Relaxed structures from a DFT study of B on Hf's site in HfZrO4 (P-1)

They can include metastable forms and reference structures, such as a clean host or a free molecule. Learned potentials proposed many of the starting structures, and made any amorphous part.

A periodic cell (1 B, 11 Hf, 48 O and 12 Zr atoms, charge -1), relaxed in HSE06:
72
Lattice="-6.0065 5.1987 -5.2178 -6.0416 -5.2094 -5.2139 -3.3502 0.0228 10.493" pbc="T T T"
O -8.593 -0.857 -7.094
Zr -10.313 0.262 -6.727
Hf -7.382 -2.395 -6.271
Hf -7.346 2.827 -6.28
O -9.062 1.734 -6.002
O -6.451 -4.032 -5.271
O -10.978 -1.233 -5.33
O -6.257 1.322 -5.075
O -11.353 1.295 -5.022
O -8.182 -1.709 -4.438
O -8.075 3.525 -4.425
Hf -9.866 -2.81 -4.142
Hf -9.758 2.398 -4.108
Zr -6.88 -0.288 -3.696
Zr -12.077 -0.194 -3.644
O -8.602 0.897 -3.365
O -10.533 -1.331 -2.718
O -5.319 3.896 -2.733
O -5.441 -1.226 -2.569
O -5.811 1.404 -2.483
O -10.926 1.363 -2.439
O -5.934 -3.973 -2.332
O -7.775 -0.992 -1.828
O -2.518 -0.856 -1.809
O -7.703 4.281 -1.823
O -12.818 -0.861 -1.748
Zr -9.344 0.209 -1.499
Zr -4.288 0.186 -1.52
Zr -14.568 0.245 -1.425
Hf -6.44 -2.379 -1.089
Hf -6.476 2.854 -1.092
O -3.132 1.779 -0.832
O -8.171 -3.532 -0.708
O -8.174 1.717 -0.743
O -10.048 -1.285 -0.088
O -4.884 -1.262 -0.05
O -5.416 1.272 0.142
O -10.475 1.255 0.173
O -7.242 -1.674 0.802
O -7.252 3.548 0.823
O -12.35 -1.717 0.852
Hf -8.945 -2.817 1.107
Hf -8.922 2.382 1.143
Zr -6.044 -0.211 1.546
Zr -0.844 -0.107 1.508
Zr -11.119 -0.266 1.574
O -2.623 0.931 1.833
O -12.851 1.016 1.804
O -7.742 0.9 1.863
O -7.704 -4.183 2
O -9.587 -1.347 2.514
O -4.453 -1.328 2.521
O -9.56 3.892 2.556
O -10.109 -3.86 2.696
O -10.053 1.363 2.79
O -4.939 1.358 2.754
O -6.778 -0.915 3.484
Zr -3.333 0.254 3.712
Zr -8.509 0.239 3.79
Hf -5.504 -2.349 4.104
Hf -5.596 2.833 4.16
O -7.292 1.735 4.473
O -7.189 -3.542 4.74
O -4.061 -1.254 5.141
O -9.305 -1.127 5.079
O -9.08 3.941 5.166
O -4.486 1.273 5.357
B -6.884 -3.209 6.066
O -6.27 -1.98 6.148
Hf -8.055 2.419 6.378
Zr -5.159 -0.192 6.81
O -6.891 0.822 7.018

A periodic cell (1 B, 11 Hf, 48 O and 12 Zr atoms, net moment 1 μB), relaxed in HSE06:
72
Lattice="-6.0065 5.1987 -5.2178 -6.0416 -5.2094 -5.2139 -3.3502 0.0228 10.493" pbc="T T T"
O -8.584 -0.865 -7.089
Zr -10.294 0.242 -6.723
Hf -7.361 -2.396 -6.27
Hf -7.359 2.84 -6.293
O -9.062 1.726 -5.994
O -6.444 -4.022 -5.262
O -10.975 -1.234 -5.319
O -6.269 1.349 -5.092
O -11.355 1.291 -5.002
O -8.195 -1.685 -4.443
O -8.083 3.536 -4.43
Hf -9.873 -2.8 -4.121
Hf -9.767 2.424 -4.114
Zr -6.953 -0.208 -3.803
Zr -12.075 -0.207 -3.624
O -8.629 0.896 -3.372
O -10.491 -1.324 -2.694
O -5.321 3.892 -2.73
O -5.566 -1.253 -2.587
O -5.812 1.399 -2.485
O -10.908 1.362 -2.423
O -5.917 -3.981 -2.317
O -7.579 -0.908 -1.802
O -2.566 -0.868 -1.818
O -7.706 4.292 -1.821
O -12.808 -0.87 -1.743
Zr -9.342 0.232 -1.478
Zr -4.27 0.256 -1.484
Zr -14.566 0.238 -1.42
Hf -6.479 2.864 -1.092
Hf -6.461 -2.481 -1.01
O -8.179 1.732 -0.753
O -3.121 1.776 -0.82
O -8.197 -3.522 -0.707
O -10.012 -1.282 -0.091
O -4.9 -1.26 -0.082
O -5.407 1.287 0.147
O -10.466 1.248 0.164
O -7.239 -1.718 0.842
O -7.249 3.545 0.827
O -12.331 -1.728 0.86
Hf -8.965 -2.829 1.134
Hf -8.928 2.394 1.142
Zr -6.057 -0.211 1.535
Zr -0.846 -0.102 1.51
Zr -11.109 -0.265 1.576
O -7.75 0.895 1.846
O -2.621 0.944 1.838
O -12.846 1.002 1.801
O -7.71 -4.203 1.998
O -9.585 -1.356 2.526
O -4.462 -1.32 2.511
O -9.582 3.896 2.557
O -10.122 -3.867 2.705
O -4.946 1.362 2.75
O -10.053 1.367 2.783
O -6.777 -0.902 3.483
Zr -3.352 0.243 3.704
Zr -8.495 0.253 3.774
Hf -5.518 -2.348 4.103
Hf -5.584 2.828 4.169
O -7.291 1.743 4.473
O -7.185 -3.556 4.734
O -4.075 -1.26 5.141
O -9.304 -1.106 5.079
O -9.085 3.945 5.166
O -4.494 1.266 5.361
B -6.882 -3.227 6.06
O -6.289 -1.984 6.149
Hf -8.05 2.431 6.375
Zr -5.177 -0.198 6.806
O -6.92 0.81 7.029

A periodic cell (1 B, 11 Hf, 48 O and 12 Zr atoms, net moment 1 μB), relaxed in HSE06:
72
Lattice="-6.0065 5.1987 -5.2178 -6.0416 -5.2094 -5.2139 -3.3502 0.0228 10.493" pbc="T T T"
O -8.638 -0.831 -7.137
Zr -10.334 0.257 -6.709
Hf -7.362 -2.392 -6.319
Hf -7.366 2.804 -6.284
O -9.066 1.707 -5.965
O -6.435 -4.034 -5.289
O -10.991 -1.257 -5.331
O -6.257 1.317 -5.096
O -11.359 1.287 -5.008
O -8.18 -1.71 -4.48
O -8.104 3.517 -4.437
Hf -9.873 -2.817 -4.147
Hf -9.768 2.391 -4.099
Zr -6.892 -0.284 -3.794
Zr -12.076 -0.228 -3.654
O -8.58 0.847 -3.417
O -4.958 -1.734 -2.831
O -10.488 -1.334 -2.724
O -5.352 3.825 -2.738
O -5.794 1.256 -2.505
O -10.872 1.349 -2.433
O -6.038 -4.097 -2.27
O -7.505 -0.95 -1.898
O -12.832 -0.888 -1.8
O -2.488 -0.865 -1.841
O -7.751 4.228 -1.844
Zr -14.65 0.178 -1.487
Zr -9.304 0.191 -1.532
Zr -4.215 0.212 -1.514
Hf -6.449 -2.481 -1.072
Hf -6.483 2.821 -1.114
O -8.181 1.682 -0.772
O -3.108 1.745 -0.841
O -8.209 -3.505 -0.735
O -4.909 -1.268 -0.133
O -10.032 -1.247 -0.119
O -10.536 1.301 0.145
O -5.396 1.277 0.119
O -7.243 -1.7 0.791
O -12.398 -1.608 0.805
O -7.261 3.531 0.776
Hf -8.974 -2.777 1.098
Hf -8.944 2.393 1.106
Zr -6.057 -0.207 1.514
Zr -0.866 -0.135 1.486
Zr -11.192 -0.162 1.555
O -7.763 0.906 1.821
O -2.635 0.914 1.808
O -7.721 -4.219 1.931
O -13.001 1.369 1.947
O -9.652 -1.296 2.464
O -4.493 -1.341 2.503
O -9.578 3.89 2.501
O -10.121 -3.837 2.665
O -4.945 1.369 2.725
O -10.073 1.384 2.761
O -6.759 -0.835 3.456
Zr -3.353 0.237 3.682
Zr -8.489 0.256 3.74
O -7.369 -3.427 4.094
Hf -5.563 -2.361 4.122
Hf -5.591 2.85 4.141
O -7.288 1.752 4.463
O -9.308 -1.12 5.026
O -4.099 -1.24 5.133
O -9.116 3.917 5.146
O -4.502 1.307 5.334
O -6.434 -1.801 6.105
Hf -8.047 2.413 6.351
Zr -5.158 -0.162 6.747
B -7.3 -2.472 6.984
O -6.857 0.888 7.042

A periodic cell (12 Hf, 48 O and 12 Zr atoms), relaxed in DD-RSH-CAM:
72
Lattice="-6.0065 5.1987 -5.2178 -6.0416 -5.2094 -5.2139 -3.3502 0.0228 10.493" pbc="T T T"
O -8.562 -0.905 -7.044
Zr -10.254 0.216 -6.724
Hf -7.369 -2.394 -6.302
Hf -7.352 2.81 -6.304
O -9.06 1.703 -5.985
O -10.939 -1.274 -5.324
O -6.26 -3.937 -5.086
O -11.375 1.271 -5.067
O -6.242 1.267 -5.088
O -8.121 -1.709 -4.426
O -8.103 3.495 -4.428
Hf -9.829 -2.817 -4.108
Hf -9.812 2.387 -4.109
Zr -12.059 -0.218 -3.667
Zr -6.926 -0.222 -3.688
O -8.619 0.899 -3.367
O -10.495 -1.34 -2.707
O -5.362 -1.344 -2.727
O -5.344 3.86 -2.729
O -5.812 -3.862 -2.467
O -5.795 1.342 -2.469
O -10.928 1.346 -2.448
O -12.803 -0.892 -1.787
O -7.671 -0.896 -1.808
O -2.538 -0.9 -1.828
O -7.653 4.308 -1.81
Zr -14.496 0.229 -1.467
Zr -9.363 0.225 -1.487
Zr -4.23 0.221 -1.508
Hf -6.478 -2.384 -1.066
Hf -6.46 2.82 -1.067
O -3.036 1.708 -0.769
O -8.186 -3.492 -0.747
O -8.169 1.712 -0.748
O -10.048 -1.264 -0.087
O -4.915 -1.268 -0.108
O -5.351 1.276 0.149
O -10.484 1.28 0.169
O -12.362 -1.696 0.83
O -7.23 -1.7 0.81
O -7.212 3.504 0.808
Hf -8.938 -2.808 1.129
Hf -8.92 2.396 1.127
Zr -6.035 -0.213 1.548
Zr -0.902 -0.217 1.528
Zr -11.168 -0.209 1.569
O -2.595 0.904 1.849
O -7.745 -4.296 1.871
O -12.86 0.912 1.889
O -7.728 0.908 1.869
O -9.603 -1.33 2.53
O -4.471 -1.334 2.509
O -9.586 3.874 2.528
O -10.054 -3.848 2.79
O -10.036 1.356 2.788
O -4.904 1.352 2.768
O -6.779 -0.886 3.429
Zr -8.472 0.234 3.749
Zr -3.339 0.23 3.729
Hf -5.587 -2.375 4.171
Hf -5.569 2.829 4.169
O -7.295 -3.482 4.49
O -7.277 1.722 4.488
O -9.156 -1.255 5.149
O -4.023 -1.259 5.129
O -9.139 3.949 5.147
O -4.46 1.286 5.385
O -6.338 -1.691 6.046
Hf -8.047 -2.798 6.365
Hf -8.029 2.406 6.363
Zr -5.144 -0.203 6.785
O -6.837 0.917 7.105

A periodic cell (1 B, 11 Hf, 48 O and 12 Zr atoms, charge +3), relaxed in DD-RSH-CAM:
72
Lattice="-6.0065 5.1987 -5.2178 -6.0416 -5.2094 -5.2139 -3.3502 0.0228 10.493" pbc="T T T"
O -8.59 -0.844 -7.171
Zr -10.342 0.124 -6.536
Hf -7.4 -2.34 -6.329
Hf -7.398 2.768 -6.258
O -9.075 1.643 -6.003
O -10.944 -1.332 -5.241
O -6.048 -3.852 -5.102
O -6.218 1.29 -5.086
O -11.348 1.224 -4.956
O -8.105 -1.635 -4.531
O -8.131 3.499 -4.434
Hf -9.77 -2.853 -4.064
Hf -9.806 2.387 -4.079
Zr -6.936 -0.179 -3.681
Zr -12.041 -0.273 -3.606
Zr -6.869 4.93 -3.566
O -8.619 0.905 -3.322
O -5.182 -1.318 -3.006
O -10.452 -1.365 -2.66
O -5.304 3.803 -2.65
O -10.932 1.323 -2.352
O -5.785 1.288 -2.444
O -5.791 -4.067 -2.291
O -7.589 -0.986 -1.871
O -2.533 -0.933 -1.856
O -12.826 -1.008 -1.809
O -7.705 4.174 -1.836
Zr -14.547 0.027 -1.547
Zr -9.332 0.187 -1.478
Zr -4.189 0.212 -1.484
Hf -6.471 -2.503 -1.071
Hf -6.466 2.748 -1.027
O -8.125 -3.623 -0.657
O -8.147 1.624 -0.687
O -2.934 1.666 -0.722
O -4.926 -1.322 -0.182
O -9.967 -1.314 -0.05
O -10.517 1.249 0.222
O -5.277 1.253 0.174
O -7.222 -1.729 0.774
O -12.366 -1.59 0.803
O -7.265 3.538 0.784
Hf -8.919 2.368 1.138
Hf -8.865 -2.884 1.164
Zr -10.972 -0.315 1.532
Zr -6.031 -0.263 1.515
O -7.682 0.929 1.895
O -2.487 0.946 1.927
O -7.658 -4.261 2.017
O -4.486 -1.357 2.517
O -9.586 3.842 2.537
O -9.57 -1.38 2.564
O -10.063 -3.907 2.823
O -10.033 1.317 2.784
O -4.852 1.317 2.788
O -6.823 -0.987 3.363
Zr -3.338 0.192 3.746
Zr -8.394 0.301 3.74
Hf -5.609 -2.377 4.174
Hf -5.516 2.793 4.19
O -7.2 1.68 4.553
O -7.299 -3.724 4.758
O -4.164 -1.31 5.17
O -8.962 -1.201 5.208
O -9.163 3.959 5.208
O -4.422 1.268 5.412
O -8.131 -3.446 5.842
O -6.645 -1.512 5.966
B -7.998 -1.555 6.224
Hf -8.007 2.422 6.389
Zr -5.17 -0.165 6.82
O -6.778 1.009 7.175

A periodic cell (1 B, 11 Hf, 48 O and 12 Zr atoms, charge +1), relaxed in DD-RSH-CAM:
72
Lattice="-6.0065 5.1987 -5.2178 -6.0416 -5.2094 -5.2139 -3.3502 0.0228 10.493" pbc="T T T"
O -8.664 -0.848 -7.156
Zr -10.334 0.25 -6.697
Hf -7.366 -2.403 -6.326
Hf -7.399 2.782 -6.27
O -9.062 1.676 -5.928
O -6.406 -4.05 -5.294
O -10.986 -1.275 -5.333
O -6.248 1.305 -5.082
O -11.345 1.269 -4.975
O -8.186 -1.7 -4.516
O -8.141 3.551 -4.457
Hf -9.851 -2.843 -4.148
Hf -9.761 2.382 -4.077
Zr -6.883 -0.31 -3.798
Zr -11.998 -0.265 -3.652
O -8.545 0.858 -3.379
O -4.958 -1.729 -2.849
O -10.5 -1.34 -2.737
O -5.376 3.816 -2.736
O -5.775 1.235 -2.483
O -10.821 1.335 -2.413
O -6.029 -4.111 -2.242
O -7.534 -1.023 -1.93
O -2.495 -0.902 -1.886
O -7.776 4.184 -1.872
O -12.851 -0.872 -1.831
Zr -14.7 0.102 -1.453
Zr -9.269 0.193 -1.526
Zr -4.21 0.19 -1.509
Hf -6.484 2.818 -1.11
Hf -6.457 -2.498 -1.038
O -3.073 1.687 -0.807
O -8.158 1.657 -0.727
O -8.136 -3.645 -0.554
O -10.046 -1.255 -0.132
O -4.937 -1.287 -0.137
O -5.377 1.273 0.135
O -10.547 1.314 0.153
O -12.42 -1.577 0.781
O -7.302 -1.627 0.752
O -7.285 3.61 0.762
Hf -9.037 -2.695 1.076
Hf -8.944 2.398 1.109
Zr -6.074 -0.196 1.518
Zr -0.877 -0.143 1.516
Zr -11.231 -0.132 1.566
O -7.745 0.958 1.858
O -2.587 0.963 1.887
O -12.991 1.4 1.967
O -7.513 -3.937 2.176
O -9.696 -1.268 2.459
O -4.523 -1.348 2.507
O -9.568 3.917 2.484
O -10.057 -3.858 2.633
O -4.917 1.365 2.737
O -10.066 1.398 2.768
O -6.779 -0.836 3.443
O -7.424 -3.447 3.521
Zr -3.343 0.235 3.704
Zr -8.496 0.265 3.744
Hf -5.574 -2.356 4.091
Hf -5.618 2.842 4.141
O -7.29 1.743 4.491
O -9.324 -1.13 5.004
O -4.132 -1.234 5.118
O -9.147 3.893 5.159
O -4.511 1.336 5.326
O -6.472 -1.807 6.051
Hf -8.048 2.403 6.366
Zr -5.172 -0.161 6.732
B -7.307 -2.46 6.973
O -6.831 0.913 7.071

A periodic cell (1 B, 11 Hf, 48 O and 12 Zr atoms, net moment 1 μB), relaxed in DD-RSH-CAM:
72
Lattice="-6.0065 5.1987 -5.2178 -6.0416 -5.2094 -5.2139 -3.3502 0.0228 10.493" pbc="T T T"
O -8.646 -0.837 -7.162
Zr -10.328 0.259 -6.709
Hf -7.373 -2.399 -6.322
Hf -7.375 2.802 -6.283
O -9.056 1.688 -5.937
O -6.441 -4.045 -5.298
O -11.001 -1.257 -5.35
O -6.245 1.321 -5.09
O -11.354 1.292 -5.003
O -8.192 -1.696 -4.498
O -8.12 3.53 -4.45
Hf -9.876 -2.814 -4.148
Hf -9.774 2.391 -4.093
Zr -6.903 -0.276 -3.801
Zr -12.098 -0.225 -3.661
O -8.575 0.862 -3.397
O -4.955 -1.72 -2.832
O -5.368 3.822 -2.752
O -10.505 -1.326 -2.734
O -5.781 1.249 -2.498
O -10.864 1.354 -2.417
O -6.027 -4.106 -2.267
O -7.513 -0.967 -1.922
O -2.495 -0.872 -1.852
O -7.761 4.216 -1.863
O -12.855 -0.914 -1.834
Zr -14.658 0.167 -1.496
Zr -9.303 0.189 -1.533
Zr -4.209 0.213 -1.512
Hf -6.447 -2.482 -1.078
Hf -6.489 2.822 -1.121
O -8.173 1.665 -0.757
O -3.105 1.738 -0.827
O -8.196 -3.52 -0.728
O -4.92 -1.265 -0.14
O -10.044 -1.242 -0.133
O -5.389 1.277 0.127
O -10.518 1.305 0.162
O -7.251 -1.686 0.766
O -12.405 -1.589 0.781
O -7.27 3.539 0.753
Hf -8.963 -2.788 1.093
Hf -8.935 2.389 1.11
Zr -6.062 -0.213 1.513
Zr -0.875 -0.136 1.487
Zr -11.181 -0.169 1.554
O -7.748 0.919 1.84
O -2.622 0.935 1.824
O -7.725 -4.222 1.931
O -12.984 1.417 1.984
O -9.663 -1.309 2.452
O -4.507 -1.336 2.5
O -9.585 3.893 2.494
O -10.111 -3.845 2.665
O -4.928 1.37 2.729
O -10.05 1.374 2.774
O -6.779 -0.868 3.434
Zr -3.344 0.242 3.676
Zr -8.482 0.254 3.743
Hf -5.557 -2.356 4.133
Hf -5.593 2.853 4.138
O -7.339 -3.472 4.185
O -7.272 1.727 4.484
O -9.336 -1.111 5.012
O -4.112 -1.239 5.124
O -9.129 3.91 5.138
O -4.485 1.31 5.332
O -6.436 -1.775 6.11
Hf -8.042 2.417 6.349
Zr -5.158 -0.153 6.749
B -7.288 -2.447 6.999
O -6.837 0.916 7.066

A periodic cell (1 B, 11 Hf, 48 O and 12 Zr atoms, charge -1), relaxed in DD-RSH-CAM:
72
Lattice="-6.0065 5.1987 -5.2178 -6.0416 -5.2094 -5.2139 -3.3502 0.0228 10.493" pbc="T T T"
O -8.605 -0.872 -7.113
Zr -10.309 0.263 -6.729
Hf -7.393 -2.398 -6.272
Hf -7.351 2.828 -6.279
O -9.053 1.718 -5.985
O -6.446 -4.033 -5.273
O -10.985 -1.233 -5.343
O -6.248 1.329 -5.066
O -11.342 1.295 -5.015
O -8.188 -1.701 -4.45
O -8.087 3.539 -4.439
Hf -9.863 -2.81 -4.137
Hf -9.76 2.4 -4.108
Zr -6.895 -0.284 -3.698
Zr -12.083 -0.193 -3.647
O -8.592 0.912 -3.348
O -10.549 -1.328 -2.727
O -5.333 3.908 -2.744
O -5.466 -1.204 -2.561
O -5.793 1.416 -2.475
O -10.912 1.36 -2.43
O -5.926 -3.975 -2.324
O -7.796 -1.01 -1.847
O -12.834 -0.881 -1.772
O -2.529 -0.871 -1.826
O -7.712 4.27 -1.842
Zr -9.341 0.209 -1.497
Zr -4.288 0.185 -1.521
Zr -14.569 0.241 -1.425
Hf -6.45 -2.377 -1.088
Hf -6.481 2.858 -1.094
O -3.125 1.765 -0.811
O -8.162 -3.548 -0.689
O -8.159 1.701 -0.729
O -10.059 -1.288 -0.095
O -4.897 -1.267 -0.056
O -10.448 1.251 0.181
O -5.404 1.272 0.153
O -12.361 -1.699 0.831
O -7.253 -1.66 0.785
O -7.261 3.565 0.804
Hf -8.943 -2.819 1.109
Hf -8.915 2.381 1.142
Zr -6.048 -0.212 1.545
Zr -0.853 -0.103 1.508
Zr -11.119 -0.269 1.569
O -12.818 1.037 1.813
O -7.727 0.916 1.881
O -2.611 0.947 1.853
O -7.692 -4.169 2.017
O -9.6 -1.352 2.507
O -4.468 -1.327 2.515
O -9.572 3.895 2.549
O -10.099 -3.869 2.697
O -10.032 1.361 2.801
O -4.924 1.356 2.761
O -6.79 -0.929 3.467
Zr -3.329 0.255 3.714
Zr -8.504 0.241 3.792
Hf -5.509 -2.351 4.104
Hf -5.6 2.832 4.158
O -7.281 1.718 4.492
O -7.166 -3.573 4.761
O -4.071 -1.251 5.134
O -9.336 -1.11 5.067
O -9.091 3.94 5.16
O -4.475 1.273 5.364
B -6.862 -3.22 6.062
O -6.264 -1.989 6.128
Hf -8.053 2.424 6.378
Zr -5.162 -0.193 6.814
O -6.878 0.842 7.041

A periodic cell (1 B, 11 Hf, 48 O and 12 Zr atoms, net moment 1 μB), relaxed in DD-RSH-CAM:
72
Lattice="-6.0065 5.1987 -5.2178 -6.0416 -5.2094 -5.2139 -3.3502 0.0228 10.493" pbc="T T T"
O -8.6 -0.879 -7.109
Zr -10.294 0.243 -6.721
Hf -7.37 -2.395 -6.275
Hf -7.362 2.839 -6.287
O -9.055 1.71 -5.979
O -6.44 -4.022 -5.264
O -10.983 -1.233 -5.328
O -6.265 1.354 -5.075
O -11.356 1.301 -4.997
O -8.208 -1.673 -4.459
O -8.102 3.554 -4.447
Hf -9.875 -2.802 -4.116
Hf -9.774 2.424 -4.116
Zr -6.972 -0.209 -3.8
Zr -12.081 -0.201 -3.627
O -8.619 0.912 -3.36
O -10.508 -1.323 -2.703
O -5.336 3.9 -2.737
O -5.535 -1.256 -2.614
O -5.789 1.397 -2.468
O -10.895 1.36 -2.414
O -5.913 -3.987 -2.31
O -12.826 -0.891 -1.77
O -7.589 -0.906 -1.829
O -2.572 -0.881 -1.835
O -7.719 4.276 -1.842
Zr -9.331 0.226 -1.477
Zr -4.255 0.263 -1.476
Zr -14.568 0.234 -1.42
Hf -6.484 2.868 -1.092
Hf -6.479 -2.474 -1.017
O -3.108 1.761 -0.798
O -8.187 -3.544 -0.686
O -8.163 1.713 -0.736
O -10.026 -1.287 -0.098
O -4.92 -1.258 -0.093
O -10.442 1.243 0.175
O -5.393 1.286 0.159
O -12.347 -1.707 0.838
O -7.254 -1.697 0.819
O -7.259 3.564 0.809
Hf -8.962 -2.833 1.137
Hf -8.923 2.393 1.142
Zr -6.063 -0.21 1.535
Zr -0.856 -0.102 1.51
Zr -11.11 -0.269 1.574
O -12.816 1.023 1.815
O -7.735 0.912 1.866
O -2.607 0.964 1.861
O -7.697 -4.186 2.02
O -9.599 -1.361 2.517
O -4.477 -1.316 2.501
O -9.594 3.898 2.551
O -10.109 -3.872 2.706
O -10.034 1.365 2.793
O -4.932 1.36 2.762
O -6.791 -0.918 3.466
Zr -3.35 0.24 3.706
Zr -8.494 0.254 3.776
Hf -5.521 -2.352 4.097
Hf -5.592 2.828 4.169
O -7.284 1.721 4.499
O -7.161 -3.586 4.757
O -4.084 -1.26 5.131
O -9.335 -1.09 5.065
O -9.096 3.944 5.162
O -4.486 1.267 5.368
B -6.861 -3.237 6.059
O -6.283 -1.991 6.129
Hf -8.05 2.434 6.38
Zr -5.175 -0.198 6.809
O -6.896 0.837 7.057

A periodic cell (1 B, 11 Hf, 48 O and 12 Zr atoms, charge +2, net moment 1 μB), relaxed in HSE06:
72
Lattice="-6.0065 5.1987 -5.2178 -6.0416 -5.2094 -5.2139 -3.3502 0.0228 10.493" pbc="T T T"
O -8.603 -0.803 -7.16
Zr -10.348 0.113 -6.561
Hf -7.368 -2.488 -6.272
Hf -7.397 2.768 -6.271
O -9.099 1.677 -6.031
O -6.498 -4.1 -5.301
O -10.972 -1.311 -5.242
O -6.227 1.208 -5.103
O -11.365 1.241 -4.952
O -8.107 -1.679 -4.509
O -8.097 3.475 -4.426
Hf -9.833 -2.837 -4.087
Hf -9.782 2.376 -4.086
Zr -6.909 -0.242 -3.696
Zr -12.08 -0.239 -3.569
O -8.611 0.862 -3.358
O -5.128 -1.368 -2.962
O -10.471 -1.351 -2.657
O -5.297 3.825 -2.677
O -5.812 1.302 -2.47
O -10.904 1.34 -2.358
O -5.812 -4.048 -2.309
O -7.563 -0.979 -1.851
O -2.508 -0.897 -1.836
O -7.693 4.218 -1.836
O -12.834 -0.934 -1.741
Zr -14.64 0.095 -1.47
Zr -9.316 0.183 -1.479
Zr -4.213 0.213 -1.505
Hf -6.433 -2.501 -1.063
Hf -6.485 2.787 -1.057
O -3.085 1.762 -0.802
O -8.102 -3.615 -0.658
O -8.174 1.662 -0.707
O -4.898 -1.312 -0.159
O -9.954 -1.305 -0.045
O -10.547 1.264 0.234
O -5.345 1.256 0.157
O -7.215 -1.718 0.777
O -12.354 -1.62 0.83
O -7.266 3.542 0.819
Hf -8.875 -2.862 1.142
Hf -8.922 2.371 1.154
Zr -6.028 -0.252 1.512
Zr -0.839 -0.188 1.535
Zr -10.98 -0.322 1.583
O -7.718 0.896 1.884
O -2.548 0.945 1.876
O -7.652 -4.177 2.112
O -4.455 -1.349 2.516
O -9.574 3.869 2.548
O -9.558 -1.383 2.605
O -10.079 -3.871 2.695
O -10.046 1.328 2.79
O -4.9 1.335 2.759
O -6.803 -1 3.371
Zr -3.317 0.212 3.711
Zr -8.41 0.248 3.759
Hf -5.53 -2.341 4.168
Hf -5.543 2.814 4.191
O -7.218 1.681 4.52
O -7.239 -3.67 4.923
O -8.903 -1.33 5.239
O -4.089 -1.294 5.16
O -9.108 3.863 5.191
O -4.429 1.278 5.356
O -6.557 -1.454 5.954
O -7.747 -3.414 6.1
B -7.924 -1.705 6.256
Hf -8.023 2.411 6.386
Zr -5.153 -0.144 6.789
O -6.798 0.979 7.139

A periodic cell (1 B, 11 Hf, 48 O and 12 Zr atoms, charge +2, net moment 1 μB), relaxed in DD-RSH-CAM:
72
Lattice="-6.0065 5.1987 -5.2178 -6.0416 -5.2094 -5.2139 -3.3502 0.0228 10.493" pbc="T T T"
O -8.618 -0.801 -7.18
Zr -10.349 0.105 -6.551
Hf -7.369 -2.5 -6.266
Hf -7.4 2.763 -6.269
O -9.093 1.662 -6.011
O -6.499 -4.113 -5.304
O -10.979 -1.318 -5.244
O -6.218 1.215 -5.093
O -11.355 1.235 -4.94
O -8.107 -1.668 -4.522
O -8.105 3.487 -4.439
Hf -9.829 -2.839 -4.085
Hf -9.779 2.375 -4.084
Zr -6.911 -0.237 -3.698
Zr -12.087 -0.243 -3.567
O -8.601 0.873 -3.339
O -5.128 -1.346 -2.991
O -10.481 -1.348 -2.659
O -5.311 3.823 -2.68
O -5.8 1.297 -2.46
O -5.801 -4.056 -2.298
O -10.892 1.34 -2.347
O -7.563 -0.99 -1.864
O -2.517 -0.91 -1.851
O -7.702 4.21 -1.845
O -12.839 -0.941 -1.749
Zr -14.64 0.086 -1.472
Zr -9.312 0.183 -1.479
Zr -4.209 0.21 -1.507
Hf -6.442 -2.511 -1.057
Hf -6.49 2.784 -1.056
O -3.077 1.747 -0.784
O -8.167 1.648 -0.693
O -8.101 -3.626 -0.645
O -4.91 -1.317 -0.17
O -9.96 -1.308 -0.049
O -10.532 1.26 0.242
O -5.333 1.251 0.164
O -7.218 -1.719 0.771
O -12.351 -1.618 0.819
O -7.269 3.542 0.81
Hf -8.873 -2.87 1.144
Hf -8.92 2.37 1.157
Zr -6.032 -0.255 1.51
Zr -0.844 -0.191 1.541
Zr -10.975 -0.329 1.582
O -7.709 0.9 1.895
O -2.538 0.952 1.893
O -7.652 -4.186 2.115
O -4.464 -1.347 2.51
O -9.571 -1.391 2.601
O -9.581 3.869 2.55
O -10.07 -3.881 2.7
O -10.03 1.323 2.796
O -4.884 1.334 2.764
O -6.8 -0.994 3.36
Zr -3.316 0.21 3.711
Zr -8.403 0.252 3.761
Hf -5.534 -2.336 4.165
Hf -5.544 2.81 4.192
O -7.214 1.675 4.532
O -7.254 -3.643 4.913
O -8.909 -1.311 5.222
O -4.1 -1.298 5.159
O -9.117 3.859 5.19
O -4.421 1.276 5.36
O -6.566 -1.425 5.938
O -7.762 -3.358 6.075
B -7.924 -1.673 6.235
Hf -8.018 2.412 6.39
Zr -5.155 -0.14 6.793
O -6.785 0.994 7.157
